Relaxed point defects in CdMg2TeSe2 (Imm2)

Each is one defect in a periodic cell, named by the atoms that it adds and removes. Nearby atoms may have rearranged, and its site needn't be the most stable one. Unless it was free, the lattice is the bulk crystal's, which may come from another functional.

One interstitial Cd atom (Cd9Mg16Se16Te8, charge +1, atomic moments summing to 0.6 μB), relaxed in r2SCAN+rVV10:
49
Lattice="8.709 0 -6.0904 -8.709 0 -6.0904 0 13.0637 0" pbc="T T T"
Mg -0.001 4.237 -11.976
Mg 0.001 8.829 -11.976
Se -2.175 4.296 -10.61
Se 2.172 4.295 -10.607
Se -2.172 8.769 -10.609
Se 2.174 8.773 -10.607
Te -2.319 0.001 -10.507
Te 2.329 0.002 -10.513
Cd -2.183 6.533 -9.169
Cd 2.194 6.533 -9.171
Mg -2.199 2.428 -8.907
Mg 2.2 2.423 -8.908
Mg -2.201 10.639 -8.909
Mg 2.198 10.643 -8.905
Cd 0.007 0.002 -8.848
Se -4.349 2.313 -7.536
Se 4.351 2.311 -7.537
Se 0 2.462 -7.453
Se -0.005 10.606 -7.453
Se -4.35 10.75 -7.538
Se 4.35 10.759 -7.535
Te -4.311 6.531 -7.379
Te 0.006 6.534 -7.445
Te 4.317 6.538 -7.38
Cd 4.193 0.005 -6.297
Cd -4.194 13.062 -6.308
Cd 0.012 0.004 -5.957
Mg -4.335 4.233 -5.84
Mg 4.334 4.236 -5.845
Mg -4.335 8.831 -5.841
Mg 4.335 8.836 -5.841
Mg -0.004 4.382 -5.742
Mg 0 8.686 -5.743
Se -2.192 4.293 -4.432
Se 2.19 4.29 -4.437
Se -2.191 8.777 -4.435
Se 2.191 8.774 -4.435
Te -2.224 0.003 -4.329
Te 2.231 0 -4.313
Cd -2.212 6.537 -3.004
Cd 2.223 6.53 -3.006
Mg -2.167 2.337 -2.805
Mg 2.169 2.341 -2.802
Mg -2.17 10.733 -2.806
Mg 2.167 10.724 -2.802
Se 0 2.255 -1.419
Se -0.002 10.811 -1.42
Te 0.005 6.533 -1.328
Cd 0.004 0.001 -0.041

Se in place of one Mg atom (Cd8Mg15Se17Te8, charge +2), relaxed in r2SCAN+rVV10:
48
Lattice="8.709 0 -6.0904 -8.709 0 -6.0904 0 13.0637 0" pbc="T T T"
Cd -0.001 12.944 -12.138
Se -0.017 4.205 -11.996
Mg -0.001 8.893 -11.825
Se -2.209 8.818 -10.573
Se 2.207 8.818 -10.573
Te -2.211 0.012 -10.49
Te 2.213 0.017 -10.495
Se -2.251 4.349 -10.549
Se 2.253 4.348 -10.541
Cd 2.17 6.648 -9.09
Cd -2.153 6.657 -9.083
Mg -2.128 2.276 -8.924
Mg 2.131 2.282 -8.924
Mg -2.172 10.777 -8.907
Mg 2.168 10.78 -8.912
Se 0 2.242 -7.525
Se 4.293 2.244 -7.534
Se -4.291 2.252 -7.539
Se -4.321 10.808 -7.507
Se -0.001 10.804 -7.533
Se 4.314 10.802 -7.504
Te -4.352 6.547 -7.38
Te 0.007 6.53 -7.366
Te 4.365 6.548 -7.378
Cd 0 13.042 -6.113
Cd 4.284 13.047 -6.1
Cd -4.282 13.055 -6.104
Mg -4.284 4.205 -5.929
Mg -0.004 4.185 -5.882
Mg 4.275 4.203 -5.936
Mg 0.003 8.874 -5.855
Mg -4.311 8.882 -5.84
Mg 4.304 8.878 -5.834
Se 2.164 4.25 -4.488
Se -2.168 4.254 -4.484
Se -2.147 8.779 -4.433
Se 2.144 8.771 -4.421
Te -2.136 13.049 -4.306
Te 2.134 13.049 -4.306
Cd -2.292 6.499 -3.136
Cd 2.303 6.487 -3.129
Mg -2.296 2.314 -2.854
Mg 2.292 2.314 -2.852
Mg -2.211 10.731 -2.767
Mg 2.202 10.732 -2.766
Se -0.005 2.252 -1.49
Se -0.005 10.717 -1.424
Te 0.001 6.436 -1.3

Se in place of one Mg atom (Cd8Mg15Se17Te8, charge -2), loosely relaxed in r2SCAN+rVV10:
48
Lattice="8.709 0 -6.0904 -8.709 0 -6.0904 0 13.0637 0" pbc="T T T"
Mg 0.11 8.698 -12.084
Se -2.068 8.887 -10.639
Se 2.181 8.779 -10.516
Te -2.18 12.987 -10.487
Te 2.14 13.018 -10.478
Se -2.94 4.761 -9.807
Cd 2.345 6.37 -9.28
Mg -2.11 2.398 -9.182
Mg 2.145 2.38 -9.07
Mg 2.182 10.742 -8.901
Mg -2.14 10.761 -8.908
Cd -2.047 7 -8.817
Se -4.281 2.216 -7.571
Se 4.279 2.193 -7.64
Se -0.016 2.29 -7.622
Se 4.394 10.762 -7.557
Se -4.312 10.811 -7.504
Se 0.022 10.83 -7.485
Te 4.458 6.484 -7.434
Te 0.229 6.576 -7.355
Te -4.373 6.644 -7.27
Cd 4.366 13.059 -6.165
Cd -4.371 0.045 -6.109
Cd 0.002 0.09 -6.123
Mg 4.547 4.107 -5.919
Mg -4.311 4.187 -5.873
Mg 0.005 4.194 -5.891
Mg 4.436 8.787 -5.899
Mg -4.349 8.921 -5.766
Mg 0.105 8.876 -5.819
Se 7.137 3.612 -5.428
Se -6.511 4.248 -4.642
Se 2.206 4.243 -4.58
Se -2.134 4.278 -4.483
Se -2.104 8.79 -4.485
Se 2.296 8.802 -4.47
Te -2.174 0.018 -4.365
Te 2.203 0.023 -4.385
Cd 2.198 6.485 -3.072
Cd -1.975 6.533 -2.999
Mg -2.137 2.348 -2.768
Mg 2.2 2.379 -2.804
Mg -2.117 10.75 -2.847
Mg 2.239 10.768 -2.839
Se 0.032 2.207 -1.477
Se 0.057 10.743 -1.472
Te 0.131 6.335 -1.276
Cd -0.014 13.061 -0.111

Se in place of one Mg atom (Cd8Mg15Se17Te8, charge +1, atomic moments summing to 0.6 μB), relaxed in r2SCAN+rVV10:
48
Lattice="8.709 0 -6.0904 -8.709 0 -6.0904 0 13.0637 0" pbc="T T T"
Cd 0.028 12.975 -12.145
Mg 0.002 8.86 -11.831
Se 2.23 4.295 -10.555
Te -2.176 0.032 -10.464
Se -2.2 8.824 -10.548
Se 2.193 8.8 -10.538
Te 2.21 0.015 -10.447
Se -2.344 4.39 -10.43
Cd 2.208 6.519 -9.161
Cd -2.154 6.679 -9.011
Mg -2.111 2.309 -8.89
Mg 2.185 2.346 -8.923
Mg -2.165 10.789 -8.896
Mg 2.175 10.766 -8.894
Se -4.279 2.259 -7.51
Se 0.036 2.254 -7.512
Se 4.353 2.25 -7.513
Se -4.338 10.808 -7.519
Se 0.005 10.815 -7.514
Se 4.341 10.8 -7.502
Te 0.058 6.545 -7.366
Te 4.372 6.555 -7.382
Te -4.364 6.545 -7.335
Se 8.271 4.181 -6.182
Cd 0.011 0.002 -6.098
Cd -4.327 13.054 -6.106
Cd 4.339 13.055 -6.101
Mg -0.012 4.206 -5.875
Mg 4.301 4.222 -5.905
Mg 0.007 8.87 -5.852
Mg -4.34 4.196 -5.842
Mg -4.353 8.893 -5.835
Mg 4.327 8.867 -5.835
Se 2.162 4.248 -4.491
Se -2.161 4.266 -4.473
Se -2.166 8.801 -4.468
Se 2.159 8.769 -4.428
Te -2.16 13.027 -4.343
Te 2.176 13.036 -4.328
Cd -2.255 6.532 -3.125
Cd 2.323 6.479 -3.118
Mg -2.247 2.29 -2.872
Mg 2.329 2.307 -2.858
Mg -2.191 10.729 -2.781
Mg 2.188 10.728 -2.778
Se 0.035 2.129 -1.597
Te 0.01 6.501 -1.36
Se -0.002 10.721 -1.409

Se in place of one Mg atom (Cd8Mg15Se17Te8, charge -1, atomic moments summing to 0.6 μB), relaxed in r2SCAN+rVV10:
48
Lattice="8.709 0 -6.0904 -8.709 0 -6.0904 0 13.0637 0" pbc="T T T"
Mg 0.033 8.72 -11.939
Se 2.166 4.299 -10.663
Se -2.147 8.872 -10.554
Te -2.147 0.07 -10.505
Se 2.188 8.806 -10.528
Te 2.177 0.002 -10.435
Se -2.479 4.437 -10.387
Cd 2.274 6.437 -9.223
Mg 2.123 2.421 -9.012
Cd -2.14 6.689 -9.039
Mg -2.138 2.386 -8.924
Mg -2.142 10.84 -8.911
Mg 2.17 10.766 -8.882
Se -4.24 2.276 -7.451
Se 0.005 2.284 -7.516
Se 4.218 2.257 -7.524
Se -4.321 10.827 -7.515
Se 4.375 10.779 -7.532
Se 0.004 10.877 -7.469
Te 0.097 6.557 -7.397
Te 4.405 6.568 -7.415
Te -4.339 6.561 -7.333
Se 7.733 3.492 -6.32
Cd 4.363 13.052 -6.156
Cd -4.322 0.002 -6.06
Cd -8.645 12.929 -6.133
Cd -0.036 0.077 -6.003
Mg 4.282 4.241 -5.905
Mg 0.038 8.872 -5.864
Mg -0.032 4.229 -5.848
Mg 4.377 8.842 -5.844
Mg -4.353 8.883 -5.831
Mg -4.334 4.231 -5.749
Se 2.143 4.314 -4.483
Se -2.143 8.839 -4.489
Se -2.142 4.328 -4.403
Se 2.204 8.776 -4.448
Te 2.241 13.046 -4.362
Te -2.215 0.125 -4.261
Cd 2.184 6.522 -2.986
Cd -2.053 6.615 -3.01
Mg 2.432 2.361 -2.877
Mg 2.207 10.74 -2.805
Mg -2.156 10.801 -2.844
Mg -2.187 2.54 -2.551
Se 0.193 1.828 -1.817
Se 0.017 10.66 -1.446
Te 0.037 6.337 -1.208

Se in place of one Cd atom (Cd7Mg16Se17Te8, charge +1, atomic moments summing to 0.6 μB), loosely relaxed in r2SCAN+rVV10:
48
Lattice="8.709 0 -6.0904 -8.709 0 -6.0904 0 13.0637 0" pbc="T T T"
Mg -0.005 4.226 -12.002
Mg 0.001 8.837 -12.002
Se -0.005 13.053 -11.681
Se -2.17 4.275 -10.595
Se 2.159 4.277 -10.595
Se -2.164 8.79 -10.596
Se 2.165 8.792 -10.593
Te -2.218 0.001 -10.311
Te 2.214 0.004 -10.317
Cd -2.172 6.532 -9.174
Cd 2.177 6.534 -9.173
Mg -2.166 2.461 -8.829
Mg 2.154 2.46 -8.831
Mg -2.161 10.605 -8.831
Mg 2.161 10.61 -8.83
Se -4.377 2.271 -7.536
Se -0.005 2.25 -7.481
Se 4.367 2.269 -7.539
Se -4.372 10.794 -7.537
Se -0.001 10.814 -7.482
Se 4.373 10.795 -7.536
Te -4.353 6.534 -7.432
Te 0.002 6.532 -7.429
Te 4.359 6.53 -7.433
Cd -4.337 0.001 -6.198
Cd 4.338 0.001 -6.198
Cd -0.002 0 -6.04
Mg -4.37 4.237 -5.871
Mg -0.004 4.243 -5.853
Mg 4.358 4.234 -5.871
Mg -4.364 8.83 -5.87
Mg -0.001 8.822 -5.854
Mg 4.365 8.826 -5.874
Se -2.194 4.282 -4.511
Se 2.184 4.278 -4.507
Se -2.189 8.786 -4.508
Se 2.19 8.782 -4.512
Te -2.249 0.003 -4.354
Te 2.246 13.062 -4.358
Cd -2.171 6.533 -3.087
Cd 2.18 6.531 -3.087
Mg 2.156 2.348 -2.843
Mg -2.167 2.354 -2.844
Mg -2.161 10.715 -2.843
Mg 2.165 10.711 -2.847
Se -0.006 2.304 -1.484
Se 0.004 10.756 -1.489
Te 0.004 6.532 -1.349

Te in place of one Mg atom (Cd8Mg15Se16Te9, charge +2), loosely relaxed in r2SCAN+rVV10:
48
Lattice="8.709 0 -6.0904 -8.709 0 -6.0904 0 13.0637 0" pbc="T T T"
Cd 0 12.934 -12.157
Te -0.006 4.148 -11.924
Mg -0.002 8.911 -11.822
Se -2.205 8.828 -10.562
Se 2.202 8.831 -10.563
Te -2.197 0.02 -10.482
Te 2.2 0.022 -10.486
Se -2.385 4.363 -10.455
Se 2.378 4.364 -10.454
Cd -2.188 6.691 -9.042
Cd 2.201 6.689 -9.048
Mg -2.167 2.266 -8.889
Mg 2.165 2.268 -8.89
Mg -2.173 10.785 -8.902
Mg 2.169 10.788 -8.903
Se -4.327 2.24 -7.518
Se 4.324 2.234 -7.516
Se -0.002 2.25 -7.541
Se -4.337 10.803 -7.525
Se -0.002 10.802 -7.535
Se 4.331 10.798 -7.523
Te 0.007 6.524 -7.373
Te -4.38 6.557 -7.353
Te 4.391 6.556 -7.356
Cd -4.313 13.033 -6.108
Cd 0.002 13.047 -6.13
Cd 4.319 13.028 -6.105
Mg -4.244 4.206 -5.929
Mg -0.004 4.184 -5.888
Mg 4.236 4.205 -5.934
Mg 0.002 8.869 -5.866
Mg -4.328 8.897 -5.839
Mg 4.322 8.892 -5.837
Se -2.147 4.262 -4.477
Se 2.142 4.255 -4.48
Se -2.153 8.787 -4.456
Se 2.151 8.778 -4.447
Te -2.149 13.033 -4.347
Te 2.152 13.029 -4.348
Cd -2.302 6.518 -3.149
Cd 2.312 6.505 -3.144
Mg -2.308 2.287 -2.894
Mg 2.302 2.283 -2.894
Mg -2.202 10.733 -2.79
Mg 2.194 10.731 -2.788
Se -0.004 2.14 -1.595
Se -0.004 10.715 -1.437
Te 0.003 6.513 -1.335

Te in place of one Cd atom (Cd7Mg16Se16Te9, charge +1, atomic moments summing to 0.6 μB), loosely relaxed in r2SCAN+rVV10:
48
Lattice="8.709 0 -6.0904 -8.709 0 -6.0904 0 13.0637 0" pbc="T T T"
Mg -0.013 4.232 -12.008
Mg 0.009 8.823 -12.01
Te -0.011 12.911 -11.685
Se -2.164 4.288 -10.583
Se 2.14 4.283 -10.585
Se -2.145 8.805 -10.587
Se 2.157 8.799 -10.581
Te -2.352 0.028 -10.202
Te 2.345 0.017 -10.211
Cd -2.163 6.547 -9.168
Cd 2.168 6.538 -9.166
Mg -2.193 2.498 -8.792
Mg 2.171 2.488 -8.799
Mg -2.181 10.61 -8.806
Mg 2.193 10.604 -8.801
Se -4.41 2.287 -7.514
Se -0.009 2.257 -7.487
Se 4.39 2.283 -7.519
Te -4.365 6.534 -7.451
Te 4.37 6.528 -7.452
Se -4.394 10.785 -7.512
Se 0.004 10.813 -7.494
Se 4.407 10.788 -7.51
Te 0.001 6.534 -7.418
Cd -4.318 0.006 -6.197
Cd 4.322 0.007 -6.193
Cd -0.004 -0.001 -6.062
Mg -0.008 4.24 -5.855
Mg -4.399 4.258 -5.866
Mg 4.376 4.251 -5.866
Mg -4.385 8.811 -5.869
Mg 0.004 8.83 -5.86
Mg 4.398 8.807 -5.875
Se -2.208 4.291 -4.533
Se 2.189 4.287 -4.528
Se -2.197 8.775 -4.536
Se 2.208 8.768 -4.543
Te -2.223 0.007 -4.359
Te 2.218 0.005 -4.364
Cd -2.162 6.534 -3.105
Cd 2.17 6.533 -3.105
Mg -2.175 2.37 -2.866
Mg 2.153 2.364 -2.862
Mg -2.178 10.704 -2.884
Mg 2.198 10.699 -2.893
Se 0.014 10.672 -1.582
Se -0.013 2.333 -1.515
Te 0.003 6.527 -1.36

Mg in place of one Se atom (Cd8Mg17Se15Te8, charge +2), relaxed in r2SCAN+rVV10:
48
Lattice="8.709 0 -6.0904 -8.709 0 -6.0904 0 13.0637 0" pbc="T T T"
Cd -0.032 13.025 -12.153
Mg -0.306 4.176 -11.965
Mg -0.053 8.997 -11.89
Se 2.182 8.721 -10.591
Se -2.236 8.769 -10.56
Te 2.186 12.975 -10.46
Se -2.286 4.244 -10.433
Te -2.196 13.044 -10.421
Cd 2.224 5.458 -9.217
Cd -1.991 6.552 -9.181
Mg -2.172 10.729 -8.896
Mg 2.178 10.665 -8.868
Mg -2.231 2.24 -8.832
Mg 2.177 1.955 -8.683
Se -0.024 2.252 -7.494
Se 4.378 2.257 -7.494
Te 0.145 6.458 -7.464
Se -4.348 10.822 -7.542
Se 0.003 10.752 -7.521
Se 4.353 10.756 -7.52
Se -4.4 2.265 -7.419
Te 4.251 6.468 -7.43
Te -4.289 6.535 -7.336
Cd -4.312 13.025 -6.077
Cd 0.007 13.007 -6.096
Cd 4.358 13.01 -6.096
Mg 0.064 8.789 -5.884
Mg 4.296 8.807 -5.868
Mg -4.123 4.178 -5.813
Mg 0.024 4.215 -5.839
Mg 4.323 4.209 -5.824
Mg -4.298 8.992 -5.808
Mg -6.531 6.482 -5.701
Se -2.112 8.771 -4.479
Te 2.181 0.003 -4.353
Se 2.171 4.244 -4.422
Se -2.08 4.25 -4.359
Se 2.176 8.76 -4.415
Te -2.154 13.042 -4.337
Cd 2.188 6.496 -3.084
Cd -2.356 6.555 -3.102
Mg -2.13 2.242 -2.759
Mg 2.179 2.288 -2.783
Mg -2.182 10.727 -2.808
Mg 2.173 10.761 -2.808
Se -0.011 10.824 -1.446
Se 0.036 2.249 -1.344
Te -0.051 6.546 -1.251

Mg in place of one Se atom (Cd8Mg17Se15Te8, charge +4), relaxed in r2SCAN+rVV10:
48
Lattice="8.709 0 -6.0904 -8.709 0 -6.0904 0 13.0637 0" pbc="T T T"
Mg -0.147 9.008 -11.854
Se 2.18 8.695 -10.526
Se -2.23 8.802 -10.466
Te -2.179 12.893 -10.474
Te 2.178 13.046 -10.525
Se -2.309 4.159 -10.442
Cd -1.985 6.498 -9.366
Mg -2.165 2.062 -8.95
Mg 2.172 10.853 -8.874
Mg -2.185 10.725 -8.777
Mg 2.174 1.764 -8.506
Cd 2.183 7.077 -8.383
Se -4.339 2.132 -7.562
Se -0.06 2.218 -7.486
Se 4.408 2.213 -7.485
Se 0.032 10.74 -7.519
Se 4.312 10.734 -7.519
Se -4.402 10.766 -7.521
Te -4.269 6.55 -7.338
Te -0.178 6.464 -7.263
Te 4.554 6.459 -7.264
Mg -3.608 4.087 -6.272
Mg 7.974 4.084 -6.263
Cd -4.304 12.989 -6.099
Cd 0 12.986 -6.079
Cd 4.356 12.98 -6.079
Cd 8.665 12.983 -6.105
Mg -6.527 6.676 -5.933
Mg 0.1 4.095 -5.783
Mg 4.26 4.093 -5.784
Mg -0.001 8.88 -5.801
Mg 4.359 8.875 -5.799
Mg -4.206 9.013 -5.764
Se 2.179 8.741 -4.467
Se -2.042 4.156 -4.354
Se 2.18 4.229 -4.367
Se -2.121 8.805 -4.378
Te -2.172 12.898 -4.378
Te 2.179 13.031 -4.373
Cd -2.355 6.498 -3.284
Cd 2.183 6.514 -3.138
Mg -2.194 2.067 -2.853
Mg 2.176 2.222 -2.8
Mg 2.175 10.732 -2.847
Mg -2.18 10.725 -2.687
Se -0.017 2.131 -1.471
Se 0.04 10.759 -1.434
Te -0.078 6.546 -1.248

Mg in place of one Se atom (Cd8Mg17Se15Te8, charge -2), relaxed in r2SCAN+rVV10:
48
Lattice="8.709 0 -6.0904 -8.709 0 -6.0904 0 13.0637 0" pbc="T T T"
Mg 0.036 8.779 -11.912
Mg 0.14 4.398 -11.197
Se -2.374 4.351 -10.492
Se -2.149 8.805 -10.513
Se 2.183 8.759 -10.541
Te -2.227 0.052 -10.441
Te 2.172 13.011 -10.387
Cd 2.216 6.006 -9.734
Mg 2.162 3.082 -9.308
Cd -2.159 6.561 -8.977
Mg -2.208 2.393 -8.885
Mg 2.183 10.636 -8.876
Mg -2.148 10.775 -8.908
Se 0.058 2.392 -7.627
Se 4.275 2.404 -7.648
Se -4.478 2.174 -7.543
Te 0.159 6.651 -7.455
Se -4.342 10.724 -7.53
Se 0.003 10.835 -7.483
Se 4.371 10.847 -7.494
Te 4.228 6.679 -7.421
Te -4.344 6.382 -7.237
Cd 0.008 0.142 -6.213
Cd 4.364 0.158 -6.236
Cd 8.68 12.944 -6.07
Cd -4.357 12.956 -6.091
Mg 4.312 4.358 -5.951
Mg -6.585 2.356 -5.894
Mg 0.021 4.355 -5.942
Mg -4.377 8.772 -5.822
Mg 0.003 8.834 -5.813
Mg 4.386 8.867 -5.8
Mg -4.516 4.35 -5.126
Se 2.168 4.317 -4.512
Te 2.192 12.947 -4.47
Te -2.15 0.041 -4.383
Se -2.007 4.348 -4.4
Se 2.189 8.739 -4.4
Se -2.175 8.783 -4.444
Mg 2.167 2.239 -3.067
Cd 2.2 6.481 -2.917
Cd -2.177 6.556 -2.872
Mg -2.173 2.375 -2.819
Mg 2.173 10.706 -2.797
Mg -2.195 10.76 -2.847
Se 0.084 2.131 -1.495
Se -0.022 10.722 -1.44
Te 0.024 6.393 -1.149

Mg in place of one Se atom (Cd8Mg17Se15Te8, charge -4), relaxed in r2SCAN+rVV10:
48
Lattice="8.709 0 -6.0904 -8.709 0 -6.0904 0 13.0637 0" pbc="T T T"
Mg 0.102 8.788 -11.935
Mg -0.176 3.391 -11.57
Se -2.093 8.833 -10.568
Te 2.202 0.081 -10.488
Se 2.204 8.886 -10.501
Te -2.11 13.038 -10.467
Mg 2.1 2.963 -9.648
Cd 2.337 6.042 -9.42
Cd -2.038 6.536 -9.135
Mg -1.943 2.317 -8.897
Mg -2.084 10.765 -8.879
Mg 2.207 10.858 -8.929
Se -4.113 2.032 -7.62
Se 4.111 2.294 -7.578
Se -4.335 10.674 -7.609
Se 0.186 2.279 -7.504
Te -4.236 6.442 -7.368
Te 0.147 6.514 -7.379
Se 0.054 10.868 -7.437
Se 4.359 10.866 -7.438
Te 4.317 6.519 -7.299
Cd -4.389 12.912 -6.178
Cd 0.109 0.124 -5.955
Cd 4.272 0.153 -6.011
Mg -4.412 8.784 -5.87
Mg 0.006 8.814 -5.875
Mg 4.178 4.146 -5.8
Mg 0.074 4.191 -5.799
Mg -6.713 5.084 -5.774
Mg 4.403 8.846 -5.843
Mg -4.337 3.673 -5.613
Se -2.207 8.835 -4.517
Se 2.198 8.815 -4.478
Se -2.089 4.258 -4.444
Se 6.32 4.261 -4.43
Te -2.241 12.997 -4.385
Se 2.131 4.271 -4.242
Te 2.207 0.178 -4.143
Cd -2.248 6.546 -3.062
Mg -2.456 2.287 -2.856
Cd 2.194 6.605 -2.945
Mg 2.191 10.82 -2.902
Mg -2.218 10.732 -2.801
Mg 2.159 3.037 -1.855
Se -0.271 2 -1.568
Se 0.016 10.671 -1.505
Te -0.078 6.467 -1.264
Cd 0.062 12.906 -0.067

Mg in place of one Se atom (Cd8Mg17Se15Te8, charge +3, atomic moments summing to 0.3 μB), relaxed in r2SCAN+rVV10:
48
Lattice="8.709 0 -6.0904 -8.709 0 -6.0904 0 13.0637 0" pbc="T T T"
Mg -0.084 9 -11.879
Se 2.182 8.741 -10.565
Se -2.225 8.789 -10.528
Te 2.181 13.005 -10.495
Se -2.312 4.201 -10.432
Te -2.177 12.957 -10.443
Cd -2.036 6.534 -9.269
Mg -2.183 2.138 -8.906
Cd 2.194 6.521 -8.854
Mg 2.176 10.756 -8.862
Mg -2.178 10.712 -8.837
Mg 2.174 1.818 -8.558
Se -4.359 2.188 -7.514
Se -0.046 2.21 -7.477
Se 4.395 2.212 -7.479
Se 0.014 10.747 -7.52
Se 4.337 10.748 -7.518
Se -4.374 10.796 -7.535
Te -0.076 6.458 -7.322
Te 4.453 6.46 -7.314
Te -4.309 6.571 -7.343
Mg -3.768 4.152 -6.133
Mg 8.107 4.157 -6.143
Cd -4.31 13.009 -6.093
Cd -0.007 12.976 -6.07
Cd 4.363 12.978 -6.071
Cd 8.67 13.01 -6.088
Mg 0.075 4.124 -5.802
Mg 4.278 4.123 -5.799
Mg 0.036 8.841 -5.843
Mg 4.326 8.843 -5.839
Mg -4.263 9 -5.79
Mg -6.526 6.414 -5.69
Se 2.176 4.241 -4.388
Se -2.123 8.79 -4.44
Se 2.18 8.761 -4.446
Te -2.177 12.956 -4.353
Te 2.177 13.05 -4.358
Se -2.045 4.201 -4.347
Cd -2.305 6.535 -3.182
Cd 2.187 6.521 -3.113
Mg -2.178 2.138 -2.819
Mg 2.172 2.257 -2.792
Mg 2.174 10.745 -2.826
Mg -2.18 10.712 -2.746
Se -0.005 2.186 -1.422
Se 0.016 10.798 -1.442
Te -0.03 6.573 -1.254

Mg in place of one Se atom (Cd8Mg17Se15Te8, charge +1, atomic moments summing to 0.3 μB), loosely relaxed in r2SCAN+rVV10:
48
Lattice="8.709 0 -6.0904 -8.709 0 -6.0904 0 13.0637 0" pbc="T T T"
Cd 0.004 0.032 -12.123
Mg -0.111 4.241 -11.857
Mg -0.095 9.054 -11.918
Se -2.267 8.751 -10.572
Se -2.242 4.248 -10.475
Te 2.193 0.012 -10.392
Te -2.156 13.058 -10.368
Cd 2.205 4.97 -9.386
Cd -2.03 6.533 -9.146
Mg -2.164 10.714 -8.906
Mg 2.183 10.741 -8.864
Mg -2.222 2.293 -8.795
Mg 2.218 2.167 -8.668
Te 0.223 6.395 -7.593
Te 4.151 6.409 -7.582
Se -4.339 10.871 -7.555
Se 0.005 10.71 -7.511
Se 4.365 10.707 -7.513
Se 4.45 2.148 -7.403
Se -0.044 2.165 -7.436
Se -4.416 2.321 -7.4
Te -4.309 6.537 -7.305
Cd -4.344 0.012 -6.061
Cd -0.019 12.949 -6.055
Cd 4.402 12.927 -6.034
Mg -0.002 4.203 -5.883
Mg 4.348 4.207 -5.88
Mg 0.087 8.69 -5.94
Mg 4.281 8.698 -5.93
Mg -4.273 9.028 -5.839
Mg -4.355 4.188 -5.665
Mg -6.558 6.62 -5.595
Se -6.538 8.921 -4.59
Se 2.173 4.247 -4.458
Se -2.087 8.761 -4.507
Se -2.136 4.242 -4.404
Se 2.18 8.727 -4.429
Te 2.183 13.044 -4.338
Te -2.18 13.06 -4.306
Cd -2.343 6.538 -3.099
Cd 2.19 6.472 -3.052
Mg 2.186 2.298 -2.798
Mg -2.183 10.722 -2.832
Mg 2.168 10.735 -2.808
Mg -2.118 2.287 -2.724
Se -0.026 10.896 -1.454
Se 0.067 2.321 -1.322
Te -0.063 6.591 -1.259

Mg in place of one Se atom (Cd8Mg17Se15Te8, charge -1, atomic moments summing to 0.3 μB), relaxed in r2SCAN+rVV10:
48
Lattice="8.709 0 -6.0904 -8.709 0 -6.0904 0 13.0637 0" pbc="T T T"
Mg 0.03 8.793 -11.903
Mg 0.263 4.423 -11.32
Se -2.242 4.333 -10.518
Se -2.163 8.781 -10.513
Se 2.18 8.767 -10.533
Te -2.247 0.057 -10.443
Te 2.172 12.998 -10.374
Cd 2.232 6.071 -9.618
Mg 2.171 2.968 -9.234
Cd -2.161 6.537 -8.987
Mg -2.201 2.39 -8.879
Mg -2.165 10.766 -8.921
Mg 2.181 10.62 -8.849
Se 0.061 2.39 -7.62
Se 4.283 2.401 -7.625
Se -4.468 2.23 -7.488
Te 0.15 6.62 -7.457
Se -4.346 10.741 -7.527
Se -0.012 10.837 -7.496
Se 4.378 10.845 -7.502
Te 4.245 6.649 -7.418
Te -4.376 6.423 -7.27
Cd 0.023 0.124 -6.216
Cd 4.338 0.133 -6.229
Cd 8.655 12.934 -6.064
Cd -4.326 12.953 -6.076
Mg -6.578 2.235 -5.896
Mg -0.017 4.339 -5.916
Mg 4.367 4.346 -5.915
Mg -4.378 8.799 -5.815
Mg -0.003 8.84 -5.836
Mg 4.382 8.871 -5.814
Mg -4.629 4.414 -5.244
Se 2.174 4.32 -4.523
Te -2.126 0.045 -4.374
Se -2.124 4.334 -4.436
Se -2.171 8.764 -4.444
Se 2.182 8.759 -4.429
Te 2.184 12.989 -4.443
Mg 2.167 2.279 -3.03
Cd 2.187 6.503 -2.97
Cd -2.181 6.532 -2.894
Mg -2.185 10.752 -2.851
Mg -2.177 2.378 -2.813
Mg 2.172 10.715 -2.804
Se 0.076 2.183 -1.439
Se -0.018 10.732 -1.436
Te 0.036 6.418 -1.176

Mg in place of one Se atom (Cd8Mg17Se15Te8, charge -3, atomic moments summing to 0.3 μB), relaxed in r2SCAN+rVV10:
48
Lattice="8.709 0 -6.0904 -8.709 0 -6.0904 0 13.0637 0" pbc="T T T"
Mg 0.102 8.784 -11.919
Mg -0.25 3.451 -11.613
Se -2.098 8.829 -10.553
Te 2.191 0.101 -10.479
Se 2.212 8.871 -10.486
Te -2.149 13.046 -10.521
Mg 2.007 2.957 -9.642
Cd 2.309 6.106 -9.362
Cd -2.074 6.536 -9.124
Mg -1.948 2.299 -8.93
Mg -2.109 10.788 -8.895
Mg 2.196 10.859 -8.925
Se -4.096 1.988 -7.63
Se 4.102 2.345 -7.639
Se -4.335 10.657 -7.581
Se 0.177 2.304 -7.53
Se 0.038 10.877 -7.453
Se 4.353 10.881 -7.453
Te 0.111 6.528 -7.365
Te -4.253 6.42 -7.331
Te 4.327 6.558 -7.295
Cd 4.241 0.174 -6.08
Cd -4.38 12.888 -6.145
Cd 0.127 0.125 -5.997
Mg 0.003 8.836 -5.865
Mg 0.074 4.198 -5.802
Mg 4.162 4.173 -5.828
Mg -4.382 8.765 -5.831
Mg 4.402 8.881 -5.826
Mg -4.258 3.709 -5.727
Mg -6.669 5.019 -5.707
Se -2.178 8.781 -4.451
Se 2.194 8.821 -4.466
Se -2.083 4.251 -4.432
Se 6.271 4.262 -4.416
Te -2.203 12.995 -4.396
Se 2.129 4.277 -4.251
Te 2.214 0.204 -4.167
Cd -2.226 6.498 -2.995
Cd 2.205 6.61 -2.951
Mg -2.416 2.268 -2.852
Mg 2.202 10.837 -2.895
Mg -2.201 10.737 -2.792
Mg 2.191 2.926 -1.95
Se -0.243 2.005 -1.563
Se 0.031 10.665 -1.492
Te -0.02 6.405 -1.189
Cd 0.059 12.901 -0.06
